Relaxed crystal structures

TiAlB4 (P6/mmm), relaxed in r2SCAN:
{"group": "P6/mmm", "cell": {"a": 2.989, "c": 6.593}, "sites": [["Ti", "1a", 0, 0, 0], ["Al", "1b", 0, 0, 0.5], ["B", "4h", "1/3", "2/3", 0.2535]]}

LuAlB4 (Pbam), relaxed in r2SCAN:
{"group": "Pbam", "cell": {"a": 5.886, "b": 11.401, "c": 3.492}, "sites": [["Lu", "4g", 0.1301, 0.1501, 0], ["Al", "4g", 0.1381, 0.4101, 0], ["B", "4h", 0.2915, 0.3126, 0.5], ["B", "4h", 0.3676, 0.4693, 0.5], ["B", "4h", 0.3856, 0.0476, 0.5], ["B", "4h", 0.4747, 0.1934, 0.5]]}

ScAl2B6 (P6/mmm), relaxed in r2SCAN:
{"group": "P6/mmm", "cell": {"a": 5.266, "c": 3.352}, "sites": [["Sc", "1a", 0, 0, 0], ["Al", "2c", "1/3", "2/3", 0], ["B", "6k", 0.3356, 0, 0.5]]}

Li2AlB4 (R-3m), relaxed in r2SCAN:
{"group": "R-3m", "cell": {"a": 3.003, "c": 27.911}, "sites": [["Al", "3a", 0, 0, 0], ["Li", "6c", 0, 0, 0.1113], ["B", "6c", 0, 0, 0.277], ["B", "6c", 0, 0, 0.3896]]}

Li4AlB6 (P-6m2), relaxed in r2SCAN:
{"group": "P-6m2", "cell": {"a": 3.011, "c": 15.338}, "sites": [["Al", "1a", 0, 0, 0], ["B", "2h", "1/3", "2/3", 0.1024], ["B", "2i", "2/3", "1/3", 0.1024], ["Li", "2g", 0, 0, 0.2011], ["Li", "2h", "1/3", "2/3", 0.4059], ["B", "1b", 0, 0, 0.5], ["B", "1f", "2/3", "1/3", 0.5]]}

Li9Al3B16 (R-3m), relaxed in r2SCAN:
{"group": "R-3m", "cell": {"a": 6.008, "c": 27.921}, "sites": [["Li", "3a", 0, 0, 0], ["Al", "9e", 0.5, 0, 0], ["Li", "6c", 0, 0, 0.1085], ["Li", "18h", 0.4999, 0.5001, 0.1117], ["B", "18h", 0.1672, 0.8328, 0.0566], ["B", "18h", 0.8328, 0.1672, 0.0566], ["B", "6c", 0, 0, 0.2752], ["B", "6c", 0, 0, 0.3914]]}

Mg2AlB6 (P6/mmm), relaxed in r2SCAN:
{"group": "P6/mmm", "cell": {"a": 3.042, "c": 10.239}, "sites": [["Al", "1a", 0, 0, 0], ["Mg", "2e", 0, 0, 0.3314], ["B", "4h", "1/3", "2/3", 0.1536], ["B", "2d", "1/3", "2/3", 0.5]]}

CaAlB4 (Cmmm), relaxed in r2SCAN:
{"group": "Cmmm", "cell": {"a": 7.403, "b": 9.484, "c": 3.476}, "sites": [["Ca", "4i", 0, 0.3006, 0], ["Al", "4g", 0.1834, 0, 0], ["B", "4h", 0.3783, 0, 0.5], ["B", "8q", 0.2218, 0.1588, 0.5], ["B", "4j", 0, 0.0916, 0.5]]}

LiAlB2 (R-3m), relaxed in r2SCAN:
{"group": "R-3m", "cell": {"a": 2.974, "c": 34.268}, "sites": [["Al", "3a", 0, 0, 0], ["Al", "3b", 0, 0, 0.5], ["Li", "6c", 0, 0, 0.0924], ["B", "6c", 0, 0, 0.2875], ["B", "6c", 0, 0, 0.3793]]}

Th2Al2B9 (I4/mmm), relaxed in r2SCAN:
{"group": "I4/mmm", "cell": {"a": 4.136, "c": 35.955}, "sites": [["Th", "4e", 0, 0, 0.4416], ["Th", "4e", 0, 0, 0.3344], ["Al", "4e", 0, 0, 0.2069], ["Al", "4d", 0, 0.5, 0.25], ["B", "8i", 0.3021, 0, 0], ["B", "16n", 0, 0.3024, 0.1142], ["B", "4e", 0, 0, 0.0344], ["B", "4e", 0, 0, 0.0796], ["B", "4e", 0, 0, 0.1497]]}

Ca3Al8B12 (P4/mmm), relaxed in PBEsol:
{"group": "P4/mmm", "cell": {"a": 4.115, "c": 18.096}, "sites": [["Ca", "1c", 0.5, 0.5, 0], ["Ca", "2h", 0.5, 0.5, 0.2123], ["B", "2g", 0, 0, 0.0457], ["B", "2g", 0, 0, 0.1833], ["B", "8s", 0.2988, 0, 0.1141], ["Al", "2g", 0, 0, 0.2996], ["Al", "4i", 0, 0.5, 0.3905], ["Al", "1b", 0, 0, 0.5], ["Al", "1d", 0.5, 0.5, 0.5]]}

CaAl2B6 (Pbam), relaxed in r2SCAN:
{"group": "Pbam", "cell": {"a": 8.94, "b": 11.274, "c": 3.41}, "sites": [["Ca", "4g", 0.8195, 0.0849, 0], ["Al", "4g", 0.4456, 0.1232, 0], ["Al", "4g", 0.14, 0.1811, 0], ["B", "4h", 0.0538, 0.0673, 0.5], ["B", "4h", 0.2593, 0.0826, 0.5], ["B", "4h", 0.2971, 0.2368, 0.5], ["B", "4h", 0.1259, 0.3201, 0.5], ["B", "4h", 0.4785, 0.2843, 0.5], ["B", "4h", 0.0957, 0.4748, 0.5]]}

ScAl2B6 (P6/mmm), relaxed in PBEsol:
{"group": "P6/mmm", "cell": {"a": 3.028, "c": 10.02}, "sites": [["Sc", "1a", 0, 0, 0], ["Al", "2e", 0, 0, 0.3338], ["B", "4h", "1/3", "2/3", 0.1783], ["B", "2d", "1/3", "2/3", 0.5]]}

HfAl2B6 (P6/mmm), relaxed in PBEsol:
{"group": "P6/mmm", "cell": {"a": 3.023, "c": 10.13}, "sites": [["Hf", "1a", 0, 0, 0], ["Al", "2e", 0, 0, 0.3367], ["B", "4h", "1/3", "2/3", 0.179], ["B", "2d", "1/3", "2/3", 0.5]]}

ScAlB4 (P6/mmm), relaxed in PBEsol:
{"group": "P6/mmm", "cell": {"a": 3.052, "c": 6.735}, "sites": [["Sc", "1a", 0, 0, 0], ["Al", "1b", 0, 0, 0.5], ["B", "4h", "1/3", "2/3", 0.2632]]}

ScAlB4 (Pbam), relaxed in r2SCAN:
{"group": "Pbam", "cell": {"a": 5.829, "b": 11.287, "c": 3.405}, "sites": [["Sc", "4g", 0.1323, 0.1501, 0], ["Al", "4g", 0.1396, 0.4098, 0], ["B", "4h", 0.2945, 0.3126, 0.5], ["B", "4h", 0.3692, 0.4694, 0.5], ["B", "4h", 0.3837, 0.0487, 0.5], ["B", "4h", 0.4767, 0.1947, 0.5]]}

ScAlB4 (Immm), relaxed in r2SCAN:
{"group": "Immm", "cell": {"a": 3.086, "b": 5.23, "c": 6.923}, "sites": [["Sc", "2a", 0, 0, 0], ["Al", "2c", 0.5, 0.5, 0], ["B", "8l", 0, 0.3329, 0.254]]}
